Relaxed structures from a DFT study of Cl at the Σ3 (111)[1-10] symmetric tilt grain boundary in fcc Ir

They can include metastable forms and reference structures, such as a clean host or a free molecule. Learned potentials proposed many of the starting structures, and made any amorphous part.

A periodic cell (1 Cl and 143 Ir atoms), relaxed in r2SCAN with the first 12 atoms held:
144
Lattice="8.1564 -4.7091 0 8.1564 4.7091 0 0 0 26.646" pbc="T T T"
Ir 6.118 -3.532 0
Ir 8.836 -3.532 0
Ir 2.04 -1.177 0
Ir 4.758 -1.177 0
Ir 7.477 -1.177 0
Ir 10.196 -1.177 0
Ir 12.914 -1.177 0
Ir 3.399 1.177 0
Ir 6.117 1.177 0
Ir 8.836 1.177 0
Ir 11.555 1.177 0
Ir 7.477 3.532 0
Ir 6.118 -1.963 2.227
Ir 8.836 -1.965 2.225
Ir 11.555 -1.963 2.227
Ir 2.037 0.392 2.225
Ir 4.757 0.392 2.227
Ir 7.477 0.391 2.228
Ir 10.195 0.39 2.227
Ir 12.914 0.392 2.227
Ir 15.633 0.391 2.228
Ir 6.118 2.746 2.227
Ir 8.836 2.746 2.228
Ir 11.555 2.746 2.228
Ir 4.757 -2.747 4.433
Ir 7.477 -2.747 4.433
Ir 10.196 -2.747 4.433
Ir 0.681 -0.394 4.433
Ir 3.399 -0.394 4.436
Ir 6.115 -0.392 4.433
Ir 8.836 -0.392 4.435
Ir 11.555 -0.393 4.433
Ir 14.273 -0.393 4.433
Ir 4.757 1.962 4.433
Ir 7.476 1.96 4.433
Ir 10.195 1.959 4.433
Ir 8.836 -3.534 6.653
Ir 2.04 -1.176 6.653
Ir 4.764 -1.181 6.663
Ir 7.479 -1.179 6.653
Ir 10.196 -1.178 6.651
Ir 12.918 -1.176 6.655
Ir 3.399 1.177 6.651
Ir 6.117 1.177 6.654
Ir 8.837 1.182 6.663
Ir 11.556 1.174 6.654
Ir 14.275 1.175 6.653
Ir 7.476 3.532 6.653
Ir 6.107 -1.96 8.866
Ir 8.829 -1.961 8.868
Ir 11.557 -1.962 8.877
Ir 2.039 0.383 8.868
Ir 4.752 0.393 8.879
Ir 7.471 0.388 8.877
Ir 10.195 0.384 8.879
Ir 12.914 0.391 8.878
Ir 15.633 0.39 8.879
Ir 6.117 2.745 8.878
Ir 8.835 2.734 8.866
Ir 11.549 2.743 8.877
Ir 10.181 -2.755 11.015
Ir 7.441 -2.743 11.075
Ir 3.38 -0.4 11.095
Ir 6.11 -0.396 11.08
Ir 8.822 -0.406 11.095
Ir 11.564 -0.388 11.08
Ir 14.297 -0.381 11.106
Ir 4.767 1.967 11.081
Ir 7.475 1.961 11.092
Ir 10.19 1.956 11.082
Ir 12.914 1.961 11.09
Ir 8.822 4.281 11.072
Cl 9.338 -3.244 13.234
Ir 4.788 -1.165 13.324
Ir 12.937 -1.166 13.322
Ir 7.442 -1.145 13.325
Ir 10.223 -1.089 13.338
Ir 3.49 1.151 13.34
Ir 6.12 1.183 13.323
Ir 8.864 1.193 13.323
Ir 11.563 1.175 13.322
Ir 14.266 1.169 13.324
Ir 7.467 3.524 13.323
Ir 10.21 3.483 13.327
Ir 14.304 -0.377 15.541
Ir 4.765 -2.745 15.556
Ir 7.461 -2.746 15.561
Ir 10.195 -2.747 15.621
Ir 3.382 -0.397 15.556
Ir 6.117 -0.395 15.568
Ir 8.826 -0.408 15.555
Ir 11.57 -0.385 15.569
Ir 4.773 1.969 15.568
Ir 7.483 1.965 15.555
Ir 10.194 1.959 15.567
Ir 8.83 4.299 15.561
Ir 7.48 -4.316 17.765
Ir 6.112 -1.959 17.78
Ir 8.835 -1.96 17.772
Ir 11.566 -1.958 17.776
Ir 2.04 0.389 17.771
Ir 4.756 0.396 17.768
Ir 7.475 0.391 17.77
Ir 10.197 0.387 17.768
Ir 12.919 0.396 17.768
Ir 6.123 2.748 17.768
Ir 8.838 2.739 17.779
Ir 11.553 2.745 17.77
Ir 6.122 -3.532 19.994
Ir 8.838 -3.532 19.99
Ir 2.043 -1.174 19.992
Ir 4.766 -1.179 19.982
Ir 7.482 -1.178 19.993
Ir 10.198 -1.177 19.996
Ir 12.919 -1.177 19.986
Ir 3.401 1.178 19.996
Ir 6.12 1.179 19.992
Ir 8.841 1.184 19.983
Ir 11.559 1.176 19.992
Ir 7.479 3.534 19.995
Ir 4.76 -2.746 22.213
Ir 7.48 -2.746 22.212
Ir 10.198 -2.747 22.213
Ir 0.683 -0.393 22.212
Ir 3.401 -0.393 22.21
Ir 6.117 -0.391 22.213
Ir 8.838 -0.391 22.21
Ir 11.558 -0.393 22.212
Ir 14.275 -0.393 22.212
Ir 4.76 1.963 22.212
Ir 7.479 1.961 22.213
Ir 10.198 1.96 22.213
Ir 7.478 -4.316 24.42
Ir 3.399 -1.962 24.418
Ir 6.118 -1.962 24.418
Ir 8.836 -1.963 24.42
Ir 11.555 -1.962 24.419
Ir 2.038 0.393 24.421
Ir 4.757 0.393 24.419
Ir 7.477 0.393 24.418
Ir 10.196 0.392 24.418
Ir 12.915 0.393 24.419
Ir 6.118 2.747 24.419
Ir 8.837 2.747 24.419

A periodic cell (1 Cl and 143 Ir atoms), relaxed in r2SCAN with the first 12 atoms held:
144
Lattice="8.1564 -4.7091 0 8.1564 4.7091 0 0 0 26.646" pbc="T T T"
Ir 6.118 -3.532 0
Ir 8.836 -3.532 0
Ir 2.04 -1.177 0
Ir 4.758 -1.177 0
Ir 7.477 -1.177 0
Ir 10.196 -1.177 0
Ir 12.914 -1.177 0
Ir 3.399 1.177 0
Ir 6.117 1.177 0
Ir 8.836 1.177 0
Ir 11.555 1.177 0
Ir 7.477 3.532 0
Ir 7.48 -4.317 2.226
Ir 3.399 -1.962 2.23
Ir 6.12 -1.964 2.229
Ir 8.838 -1.963 2.228
Ir 11.556 -1.963 2.228
Ir 2.041 0.392 2.228
Ir 4.757 0.393 2.226
Ir 7.479 0.391 2.23
Ir 10.197 0.39 2.226
Ir 12.915 0.391 2.23
Ir 6.117 2.746 2.229
Ir 8.837 2.748 2.23
Ir 4.758 -2.747 4.436
Ir 7.476 -2.747 4.437
Ir 10.195 -2.747 4.434
Ir 3.4 -0.394 4.438
Ir 6.115 -0.391 4.432
Ir 8.835 -0.392 4.437
Ir 11.557 -0.392 4.437
Ir 14.277 -0.39 4.432
Ir 4.76 1.962 4.438
Ir 7.476 1.962 4.436
Ir 10.196 1.958 4.432
Ir 8.837 4.315 4.437
Ir 8.836 -3.534 6.647
Ir 10.197 -1.176 6.647
Ir 3.401 1.176 6.647
Ir 6.12 -3.533 6.66
Ir 4.758 -1.177 6.659
Ir 7.477 -1.177 6.661
Ir 12.917 -1.177 6.66
Ir 6.117 1.177 6.659
Ir 8.839 1.175 6.66
Ir 11.555 1.175 6.658
Ir 7.479 3.533 6.658
Ir 10.197 3.53 6.66
Ir 7.48 -4.317 8.902
Ir 6.105 -1.965 8.882
Ir 8.754 -1.915 8.864
Ir 11.639 -1.916 8.863
Ir 2.041 0.297 8.864
Ir 4.758 0.392 8.901
Ir 7.473 0.405 8.882
Ir 10.197 0.39 8.902
Ir 12.919 0.405 8.884
Ir 6.134 2.744 8.884
Ir 8.828 2.737 8.884
Ir 11.566 2.734 8.884
Cl 10.199 -2.748 10.501
Ir 7.438 -2.756 11.129
Ir 4.759 -2.748 11.095
Ir 3.429 -0.423 11.129
Ir 6.126 -0.397 11.103
Ir 8.825 -0.355 11.129
Ir 11.569 -0.355 11.129
Ir 14.27 -0.397 11.103
Ir 4.8 1.951 11.129
Ir 7.478 1.961 11.095
Ir 10.197 1.968 11.103
Ir 8.81 4.285 11.129
Ir 8.839 -3.533 13.334
Ir 2.041 -1.157 13.325
Ir 4.76 -1.177 13.335
Ir 7.498 -1.19 13.325
Ir 10.197 -1.179 13.334
Ir 12.898 -1.19 13.325
Ir 3.399 1.177 13.332
Ir 6.118 1.174 13.335
Ir 8.84 1.176 13.335
Ir 11.555 1.176 13.335
Ir 14.277 1.174 13.335
Ir 7.478 3.532 13.335
Ir 10.196 -2.747 15.525
Ir 4.757 -2.747 15.558
Ir 7.477 -2.746 15.563
Ir 0.681 -0.393 15.562
Ir 3.398 -0.393 15.563
Ir 6.119 -0.394 15.558
Ir 8.835 -0.394 15.563
Ir 11.556 -0.394 15.562
Ir 14.274 -0.393 15.558
Ir 4.758 1.963 15.563
Ir 7.477 1.962 15.558
Ir 10.196 1.962 15.558
Ir 3.398 -1.96 17.764
Ir 6.119 -1.963 17.765
Ir 8.838 -1.963 17.767
Ir 11.553 -1.963 17.767
Ir 2.039 0.394 17.767
Ir 4.758 0.392 17.77
Ir 7.478 0.391 17.765
Ir 10.195 0.393 17.77
Ir 12.912 0.392 17.765
Ir 15.632 0.392 17.77
Ir 6.115 2.747 17.764
Ir 8.836 2.749 17.765
Ir 6.118 -3.532 19.989
Ir 8.837 -3.532 19.988
Ir 2.04 -1.178 19.988
Ir 4.759 -1.179 19.988
Ir 7.478 -1.178 19.988
Ir 10.196 -1.178 19.988
Ir 12.915 -1.178 19.988
Ir 3.399 1.177 19.989
Ir 6.119 1.177 19.988
Ir 8.837 1.177 19.989
Ir 11.556 1.177 19.988
Ir 7.478 3.53 19.988
Ir 4.758 -2.748 22.209
Ir 7.478 -2.748 22.211
Ir 10.196 -2.747 22.21
Ir 0.68 -0.393 22.212
Ir 3.399 -0.392 22.211
Ir 6.118 -0.393 22.208
Ir 8.837 -0.393 22.211
Ir 11.555 -0.392 22.212
Ir 14.273 -0.394 22.208
Ir 4.758 1.962 22.211
Ir 7.477 1.962 22.209
Ir 10.196 1.963 22.208
Ir 7.476 -4.317 24.418
Ir 6.116 -1.961 24.418
Ir 8.835 -1.962 24.418
Ir 11.554 -1.962 24.418
Ir 2.039 0.393 24.418
Ir 4.757 0.393 24.417
Ir 7.475 0.393 24.418
Ir 10.195 0.393 24.418
Ir 12.914 0.393 24.418
Ir 6.117 2.748 24.418
Ir 8.835 2.747 24.418
Ir 11.554 2.747 24.418

A periodic cell (1 Cl and 144 Ir atoms), relaxed in r2SCAN with the first 12 atoms held:
145
Lattice="8.1564 -4.7091 0 8.1564 4.7091 0 0 0 26.646" pbc="T T T"
Ir 6.118 -3.532 0
Ir 8.836 -3.532 0
Ir 2.04 -1.177 0
Ir 4.758 -1.177 0
Ir 7.477 -1.177 0
Ir 10.196 -1.177 0
Ir 12.914 -1.177 0
Ir 3.399 1.177 0
Ir 6.117 1.177 0
Ir 8.836 1.177 0
Ir 11.555 1.177 0
Ir 7.477 3.532 0
Ir 7.479 -4.316 2.212
Ir 6.117 -1.962 2.216
Ir 8.837 -1.964 2.212
Ir 11.556 -1.962 2.217
Ir 2.038 0.393 2.213
Ir 4.759 0.393 2.217
Ir 7.477 0.392 2.216
Ir 10.197 0.392 2.216
Ir 12.915 0.393 2.216
Ir 6.119 2.746 2.216
Ir 8.836 2.746 2.217
Ir 11.556 2.746 2.216
Ir 4.758 -2.746 4.415
Ir 7.478 -2.748 4.412
Ir 10.193 -2.748 4.412
Ir 0.679 -0.389 4.412
Ir 3.389 -0.387 4.406
Ir 6.117 -0.393 4.415
Ir 8.836 -0.402 4.406
Ir 11.554 -0.392 4.415
Ir 14.282 -0.387 4.406
Ir 4.758 1.963 4.415
Ir 7.476 1.963 4.415
Ir 10.195 1.962 4.415
Ir 6.116 -3.529 6.625
Ir 8.836 -3.532 6.643
Ir 4.739 -1.166 6.604
Ir 7.474 -1.177 6.625
Ir 10.2 -1.178 6.626
Ir 12.934 -1.166 6.604
Ir 3.401 1.181 6.625
Ir 6.117 1.177 6.633
Ir 8.837 1.155 6.604
Ir 11.555 1.178 6.633
Ir 7.479 3.529 6.626
Ir 10.194 3.528 6.625
Ir 6.061 -1.929 8.764
Ir 11.611 -1.929 8.764
Ir 7.475 0.379 8.849
Ir 12.925 0.402 8.849
Ir 8.836 2.682 8.764
Ir 8.836 -1.956 8.853
Ir 2.043 0.39 8.851
Ir 4.746 0.401 8.851
Ir 10.197 0.379 8.851
Ir 15.629 0.39 8.853
Ir 6.13 2.753 8.851
Ir 11.542 2.753 8.851
Ir 7.159 -2.563 10.958
Ir 10.517 -2.562 10.959
Ir 8.837 3.947 10.959
Ir 3.385 -0.385 11.082
Ir 8.837 -0.409 11.084
Ir 14.289 -0.384 11.084
Ir 6.043 -0.325 11.079
Ir 11.633 -0.324 11.08
Ir 7.457 1.861 11.08
Ir 10.22 1.862 11.083
Ir 4.857 1.992 11.083
Ir 12.819 1.993 11.079
Cl 8.837 -3.532 11.699
Ir 4.751 -1.173 13.342
Ir 12.93 -1.173 13.34
Ir 6.121 1.175 13.337
Ir 8.84 1.163 13.34
Ir 11.559 1.176 13.337
Ir 6.121 -3.524 13.359
Ir 7.472 -1.183 13.359
Ir 10.209 -1.183 13.36
Ir 3.403 1.184 13.358
Ir 7.488 3.524 13.36
Ir 10.192 3.525 13.358
Ir 8.841 -3.534 13.776
Ir 3.397 -0.391 15.581
Ir 6.116 -0.385 15.594
Ir 8.839 -0.398 15.581
Ir 11.56 -0.385 15.594
Ir 14.28 -0.391 15.581
Ir 4.769 1.96 15.594
Ir 7.473 1.955 15.594
Ir 10.203 1.954 15.594
Ir 12.908 1.96 15.594
Ir 7.412 -2.709 15.687
Ir 10.265 -2.709 15.687
Ir 8.838 4.238 15.687
Ir 3.401 -1.963 17.8
Ir 6.098 -1.95 17.836
Ir 8.838 -1.954 17.815
Ir 11.578 -1.951 17.835
Ir 2.048 0.388 17.815
Ir 4.761 0.391 17.8
Ir 7.478 0.393 17.8
Ir 10.197 0.394 17.799
Ir 12.914 0.392 17.8
Ir 15.628 0.387 17.815
Ir 6.117 2.746 17.799
Ir 8.838 2.722 17.835
Ir 6.117 -3.531 20.022
Ir 8.838 -3.532 20.019
Ir 4.751 -1.173 20.028
Ir 7.476 -1.177 20.022
Ir 10.2 -1.177 20.022
Ir 12.925 -1.173 20.029
Ir 3.403 1.178 20.022
Ir 6.12 1.177 20.019
Ir 8.839 1.167 20.029
Ir 11.557 1.176 20.019
Ir 7.479 3.528 20.022
Ir 10.197 3.528 20.022
Ir 4.757 -2.746 22.234
Ir 7.477 -2.747 22.232
Ir 10.197 -2.747 22.232
Ir 0.68 -0.393 22.232
Ir 3.397 -0.391 22.234
Ir 6.116 -0.391 22.234
Ir 8.837 -0.394 22.235
Ir 11.557 -0.391 22.234
Ir 14.276 -0.392 22.235
Ir 4.761 1.963 22.234
Ir 7.477 1.96 22.234
Ir 10.197 1.96 22.234
Ir 7.477 -4.316 24.43
Ir 3.397 -1.962 24.431
Ir 6.117 -1.962 24.429
Ir 8.836 -1.963 24.43
Ir 11.554 -1.961 24.43
Ir 2.037 0.394 24.43
Ir 4.757 0.394 24.431
Ir 7.476 0.393 24.431
Ir 10.195 0.392 24.432
Ir 12.914 0.394 24.431
Ir 6.117 2.748 24.432
Ir 8.835 2.748 24.43

A periodic cell (1 Cl and 143 Ir atoms), relaxed in r2SCAN with the first 12 atoms held:
144
Lattice="8.1564 -4.7091 0 8.1564 4.7091 0 0 0 26.646" pbc="T T T"
Ir 6.118 -3.532 0
Ir 8.836 -3.532 0
Ir 2.04 -1.177 0
Ir 4.758 -1.177 0
Ir 7.477 -1.177 0
Ir 10.196 -1.177 0
Ir 12.914 -1.177 0
Ir 3.399 1.177 0
Ir 6.117 1.177 0
Ir 8.836 1.177 0
Ir 11.555 1.177 0
Ir 7.477 3.532 0
Ir 7.478 -4.318 2.228
Ir 6.119 -1.963 2.227
Ir 8.837 -1.965 2.225
Ir 11.556 -1.963 2.227
Ir 2.04 0.391 2.227
Ir 4.759 0.392 2.227
Ir 7.478 0.39 2.228
Ir 10.196 0.39 2.228
Ir 12.915 0.392 2.227
Ir 6.119 2.746 2.228
Ir 8.837 2.745 2.228
Ir 11.555 2.745 2.228
Ir 4.759 -2.747 4.433
Ir 7.477 -2.747 4.434
Ir 10.196 -2.746 4.434
Ir 0.68 -0.393 4.434
Ir 3.399 -0.393 4.434
Ir 6.117 -0.393 4.435
Ir 8.837 -0.392 4.437
Ir 11.556 -0.393 4.435
Ir 14.274 -0.393 4.434
Ir 4.758 1.962 4.433
Ir 7.477 1.959 4.434
Ir 10.196 1.96 4.434
Ir 8.837 -3.535 6.652
Ir 2.041 -1.177 6.655
Ir 4.759 -1.179 6.659
Ir 7.477 -1.178 6.653
Ir 10.198 -1.178 6.653
Ir 12.916 -1.178 6.657
Ir 3.401 1.175 6.653
Ir 6.118 1.176 6.655
Ir 8.837 1.182 6.663
Ir 11.556 1.176 6.655
Ir 14.274 1.175 6.653
Ir 7.477 3.533 6.655
Ir 6.117 -1.966 8.88
Ir 8.837 -1.961 8.861
Ir 11.559 -1.965 8.881
Ir 2.042 0.386 8.875
Ir 4.756 0.39 8.879
Ir 7.476 0.386 8.879
Ir 10.199 0.385 8.879
Ir 12.918 0.389 8.879
Ir 15.633 0.387 8.875
Ir 6.121 2.743 8.877
Ir 8.838 2.735 8.866
Ir 11.554 2.745 8.876
Ir 7.445 -2.751 11.047
Ir 10.226 -2.751 11.043
Ir 3.379 -0.395 11.109
Ir 6.107 -0.387 11.077
Ir 8.837 -0.384 11.088
Ir 11.567 -0.387 11.078
Ir 14.296 -0.395 11.108
Ir 4.767 1.962 11.093
Ir 7.478 1.959 11.087
Ir 10.195 1.958 11.088
Ir 12.907 1.962 11.09
Ir 8.837 4.268 11.076
Cl 8.85 -3.036 13.053
Ir 2.06 -1.19 13.328
Ir 4.759 -1.163 13.326
Ir 7.416 -1.151 13.342
Ir 12.919 -1.164 13.325
Ir 10.263 -1.147 13.345
Ir 3.457 1.15 13.341
Ir 6.139 1.164 13.323
Ir 8.839 1.208 13.325
Ir 11.54 1.165 13.323
Ir 14.223 1.151 13.339
Ir 7.46 3.517 13.326
Ir 0.682 -0.392 15.543
Ir 3.374 -0.386 15.547
Ir 14.303 -0.385 15.546
Ir 7.463 -2.754 15.588
Ir 10.213 -2.752 15.59
Ir 4.758 -2.742 15.559
Ir 6.114 -0.389 15.573
Ir 8.838 -0.408 15.554
Ir 11.563 -0.389 15.573
Ir 4.763 1.968 15.558
Ir 7.485 1.965 15.562
Ir 10.191 1.964 15.561
Ir 7.479 -4.317 17.765
Ir 6.11 -1.957 17.78
Ir 8.837 -1.961 17.77
Ir 11.566 -1.957 17.778
Ir 2.038 0.392 17.764
Ir 4.755 0.397 17.767
Ir 7.476 0.391 17.768
Ir 10.197 0.389 17.768
Ir 12.918 0.397 17.767
Ir 6.125 2.748 17.769
Ir 8.838 2.742 17.775
Ir 11.55 2.748 17.769
Ir 6.121 -3.532 19.995
Ir 8.838 -3.532 19.987
Ir 2.041 -1.175 19.993
Ir 4.762 -1.178 19.981
Ir 7.479 -1.178 19.994
Ir 10.196 -1.178 19.994
Ir 12.913 -1.179 19.982
Ir 3.399 1.178 19.995
Ir 6.12 1.178 19.992
Ir 8.838 1.184 19.981
Ir 11.556 1.177 19.992
Ir 7.478 3.535 19.994
Ir 4.759 -2.746 22.212
Ir 7.479 -2.747 22.212
Ir 10.197 -2.746 22.212
Ir 0.681 -0.392 22.211
Ir 3.4 -0.393 22.21
Ir 6.117 -0.392 22.211
Ir 8.838 -0.39 22.209
Ir 11.557 -0.392 22.211
Ir 14.274 -0.393 22.211
Ir 4.76 1.963 22.211
Ir 7.478 1.961 22.212
Ir 10.197 1.961 22.212
Ir 7.478 -4.316 24.42
Ir 3.399 -1.962 24.417
Ir 6.118 -1.962 24.418
Ir 8.836 -1.962 24.42
Ir 11.555 -1.961 24.419
Ir 2.038 0.394 24.421
Ir 4.757 0.393 24.417
Ir 7.477 0.393 24.418
Ir 10.196 0.393 24.418
Ir 12.915 0.393 24.418
Ir 6.118 2.747 24.418
Ir 8.836 2.748 24.419

A periodic cell (1 Cl and 143 Ir atoms), relaxed in r2SCAN with the first 12 atoms held:
144
Lattice="8.1564 -4.7091 0 8.1564 4.7091 0 0 0 26.646" pbc="T T T"
Ir 6.118 -3.532 0
Ir 8.836 -3.532 0
Ir 2.04 -1.177 0
Ir 4.758 -1.177 0
Ir 7.477 -1.177 0
Ir 10.196 -1.177 0
Ir 12.914 -1.177 0
Ir 3.399 1.177 0
Ir 6.117 1.177 0
Ir 8.836 1.177 0
Ir 11.555 1.177 0
Ir 7.477 3.532 0
Ir 7.477 -4.315 2.226
Ir 3.399 -1.962 2.226
Ir 6.118 -1.959 2.227
Ir 8.838 -1.959 2.225
Ir 11.555 -1.959 2.224
Ir 2.04 0.395 2.227
Ir 4.76 0.394 2.227
Ir 7.477 0.395 2.227
Ir 10.197 0.397 2.228
Ir 12.916 0.395 2.227
Ir 8.837 2.748 2.226
Ir 6.119 2.751 2.227
Ir 4.759 -2.743 4.432
Ir 7.478 -2.744 4.427
Ir 10.196 -2.745 4.432
Ir 0.679 -0.388 4.428
Ir 3.4 -0.388 4.428
Ir 6.121 -0.39 4.441
Ir 8.836 -0.388 4.428
Ir 11.556 -0.388 4.428
Ir 14.271 -0.39 4.441
Ir 4.758 1.965 4.427
Ir 7.476 1.967 4.432
Ir 10.196 1.973 4.443
Ir 7.47 -1.171 6.647
Ir 10.197 -1.174 6.645
Ir 12.924 -1.17 6.646
Ir 6.12 -3.526 6.658
Ir 8.838 -3.53 6.654
Ir 2.041 -1.175 6.651
Ir 4.753 -1.173 6.655
Ir 3.399 1.179 6.654
Ir 6.117 1.183 6.658
Ir 8.837 1.18 6.653
Ir 11.557 1.179 6.652
Ir 7.483 3.536 6.655
Ir 8.816 -1.961 8.825
Ir 11.578 -1.96 8.822
Ir 7.504 -4.306 8.895
Ir 3.395 -1.954 8.877
Ir 6.116 -1.95 8.881
Ir 2.041 0.394 8.879
Ir 4.734 0.403 8.895
Ir 7.467 0.406 8.863
Ir 10.197 0.39 8.871
Ir 12.927 0.406 8.864
Ir 6.122 2.759 8.882
Ir 8.841 2.756 8.877
Ir 7.44 -2.764 11.098
Ir 0.682 -0.39 11.093
Ir 3.401 -0.389 11.093
Ir 6.109 -0.367 11.094
Ir 8.759 -0.354 11.053
Ir 11.635 -0.357 11.052
Ir 14.286 -0.367 11.096
Ir 4.798 1.944 11.1
Ir 7.491 1.966 11.089
Ir 10.197 1.987 11.092
Ir 12.903 1.966 11.089
Cl 10.194 -2.165 11.277
Ir 2.042 -1.163 13.309
Ir 4.758 -1.189 13.327
Ir 7.483 -1.199 13.322
Ir 12.913 -1.2 13.323
Ir 6.125 1.166 13.337
Ir 8.842 1.174 13.33
Ir 11.555 1.173 13.33
Ir 14.271 1.166 13.337
Ir 7.482 3.519 13.326
Ir 8.813 -3.569 13.369
Ir 10.199 -1.205 13.428
Ir 3.426 1.141 13.364
Ir 7.473 -2.756 15.568
Ir 10.196 -2.772 15.572
Ir 3.399 -0.408 15.57
Ir 6.12 -0.403 15.566
Ir 8.831 -0.4 15.567
Ir 11.561 -0.4 15.565
Ir 14.274 -0.404 15.566
Ir 4.764 1.953 15.568
Ir 7.478 1.953 15.561
Ir 10.197 1.952 15.557
Ir 12.915 1.953 15.561
Ir 8.837 4.3 15.569
Ir 6.117 -1.971 17.771
Ir 8.835 -1.97 17.773
Ir 11.557 -1.97 17.772
Ir 2.04 0.383 17.773
Ir 4.76 0.383 17.774
Ir 7.476 0.387 17.775
Ir 10.196 0.386 17.77
Ir 12.916 0.387 17.775
Ir 15.632 0.383 17.774
Ir 6.119 2.739 17.771
Ir 8.837 2.739 17.771
Ir 11.555 2.739 17.77
Ir 8.837 -3.539 19.991
Ir 4.759 -1.185 19.993
Ir 7.478 -1.184 19.993
Ir 10.197 -1.184 19.99
Ir 12.916 -1.183 19.993
Ir 3.4 1.17 19.992
Ir 6.118 1.172 19.994
Ir 8.838 1.169 19.992
Ir 11.556 1.17 19.992
Ir 14.276 1.171 19.994
Ir 7.478 3.525 19.993
Ir 10.197 3.523 19.995
Ir 7.478 -2.752 22.213
Ir 10.196 -2.752 22.212
Ir 3.398 -0.396 22.213
Ir 6.117 -0.397 22.213
Ir 8.837 -0.398 22.213
Ir 11.555 -0.397 22.213
Ir 14.274 -0.397 22.213
Ir 4.758 1.958 22.213
Ir 7.478 1.958 22.212
Ir 10.196 1.957 22.214
Ir 12.915 1.957 22.213
Ir 8.837 4.312 22.214
Ir 6.117 -1.964 24.419
Ir 8.836 -1.965 24.419
Ir 11.554 -1.965 24.42
Ir 2.039 0.39 24.42
Ir 4.757 0.39 24.419
Ir 7.476 0.39 24.419
Ir 10.195 0.39 24.419
Ir 12.914 0.391 24.42
Ir 15.633 0.39 24.419
Ir 6.117 2.745 24.419
Ir 8.835 2.744 24.42
Ir 11.554 2.744 24.42

A slab (1 Cl and 144 Ir atoms), relaxed in r2SCAN with the first 12 atoms held:
145
Lattice="8.1564 -4.7091 0 8.1564 4.7091 0 0 0 37.32" pbc="T T F"
Ir 6.118 -3.532 19.77
Ir 8.836 -3.532 19.77
Ir 2.04 -1.178 19.77
Ir 4.759 -1.178 19.77
Ir 7.477 -1.178 19.77
Ir 10.196 -1.178 19.77
Ir 12.915 -1.178 19.77
Ir 3.399 1.177 19.77
Ir 6.118 1.177 19.77
Ir 8.837 1.177 19.77
Ir 11.556 1.177 19.77
Ir 7.477 3.531 19.77
Cl 11.558 -1.965 4.592
Ir 8.803 -3.551 6.513
Ir 6.118 -3.514 6.501
Ir 4.773 -1.186 6.501
Ir 7.461 -1.185 6.501
Ir 10.149 -1.15 6.481
Ir 12.96 -1.151 6.479
Ir 3.399 1.125 6.479
Ir 6.152 1.157 6.513
Ir 8.835 1.195 6.501
Ir 11.555 1.216 6.513
Ir 7.492 3.523 6.501
Ir 10.18 3.522 6.501
Ir 3.397 -0.37 8.636
Ir 8.853 -0.402 8.638
Ir 14.253 -0.403 8.636
Ir 7.477 -2.75 8.682
Ir 4.754 -2.745 8.683
Ir 10.197 -2.745 8.68
Ir 0.676 -0.39 8.683
Ir 6.119 -0.391 8.684
Ir 11.554 -0.395 8.679
Ir 4.755 1.964 8.678
Ir 7.476 1.96 8.684
Ir 10.198 1.963 8.682
Ir 7.48 -4.315 10.889
Ir 6.117 -1.962 10.879
Ir 8.834 -1.96 10.876
Ir 11.555 -1.962 10.885
Ir 2.041 0.388 10.875
Ir 4.758 0.389 10.876
Ir 7.475 0.394 10.889
Ir 10.193 0.393 10.876
Ir 12.918 0.393 10.875
Ir 6.12 2.748 10.876
Ir 8.836 2.747 10.879
Ir 11.555 2.743 10.889
Ir 8.841 -3.531 13.11
Ir 2.04 -1.175 13.107
Ir 4.758 -1.175 13.107
Ir 7.48 -1.179 13.107
Ir 10.196 -1.178 13.109
Ir 12.915 -1.178 13.108
Ir 3.399 1.177 13.108
Ir 6.114 1.179 13.11
Ir 8.839 1.175 13.107
Ir 11.556 1.172 13.109
Ir 14.272 1.175 13.107
Ir 7.475 3.53 13.107
Ir 4.757 -2.746 15.333
Ir 7.476 -2.748 15.332
Ir 10.193 -2.748 15.329
Ir 0.679 -0.392 15.333
Ir 3.398 -0.393 15.332
Ir 6.118 -0.392 15.332
Ir 8.835 -0.392 15.332
Ir 11.554 -0.39 15.329
Ir 14.274 -0.392 15.331
Ir 4.76 1.961 15.33
Ir 7.476 1.962 15.332
Ir 10.196 1.963 15.332
Ir 7.476 -4.317 17.544
Ir 3.398 -1.962 17.544
Ir 6.117 -1.962 17.541
Ir 8.837 -1.962 17.541
Ir 11.555 -1.962 17.541
Ir 2.04 0.393 17.541
Ir 4.757 0.393 17.541
Ir 7.477 0.392 17.544
Ir 10.196 0.391 17.541
Ir 12.914 0.391 17.541
Ir 6.116 2.747 17.541
Ir 8.836 2.747 17.541
Ir 7.475 -4.316 22.001
Ir 3.396 -1.961 22.001
Ir 6.115 -1.961 22.002
Ir 8.834 -1.961 22.001
Ir 11.553 -1.961 22.001
Ir 2.037 0.393 22.001
Ir 4.755 0.394 22.001
Ir 7.475 0.394 22.002
Ir 10.193 0.393 22.001
Ir 12.912 0.393 22.001
Ir 6.115 2.748 22.001
Ir 8.834 2.748 22.002
Ir 4.756 -2.746 24.211
Ir 7.475 -2.746 24.211
Ir 10.194 -2.746 24.211
Ir 0.678 -0.391 24.211
Ir 3.396 -0.391 24.211
Ir 6.115 -0.391 24.211
Ir 8.834 -0.391 24.211
Ir 11.553 -0.391 24.211
Ir 14.272 -0.392 24.211
Ir 4.756 1.963 24.211
Ir 7.475 1.963 24.211
Ir 10.194 1.963 24.211
Ir 6.117 -3.532 26.442
Ir 8.836 -3.532 26.441
Ir 2.039 -1.177 26.442
Ir 4.758 -1.177 26.442
Ir 7.476 -1.177 26.442
Ir 10.195 -1.177 26.442
Ir 12.914 -1.177 26.442
Ir 3.398 1.177 26.442
Ir 6.117 1.177 26.442
Ir 8.836 1.177 26.442
Ir 11.555 1.177 26.441
Ir 7.476 3.532 26.442
Ir 7.475 -4.316 28.649
Ir 3.397 -1.961 28.649
Ir 6.116 -1.961 28.649
Ir 8.834 -1.961 28.649
Ir 11.553 -1.961 28.649
Ir 2.037 0.393 28.649
Ir 4.756 0.393 28.649
Ir 7.475 0.393 28.649
Ir 10.194 0.393 28.649
Ir 12.913 0.393 28.649
Ir 6.116 2.748 28.649
Ir 8.834 2.748 28.649
Ir 4.757 -2.746 30.82
Ir 7.475 -2.746 30.82
Ir 10.194 -2.746 30.82
Ir 0.678 -0.392 30.82
Ir 3.397 -0.392 30.82
Ir 6.116 -0.392 30.82
Ir 8.835 -0.392 30.82
Ir 11.553 -0.392 30.82
Ir 14.272 -0.392 30.82
Ir 4.757 1.963 30.819
Ir 7.475 1.963 30.82
Ir 10.194 1.963 30.82
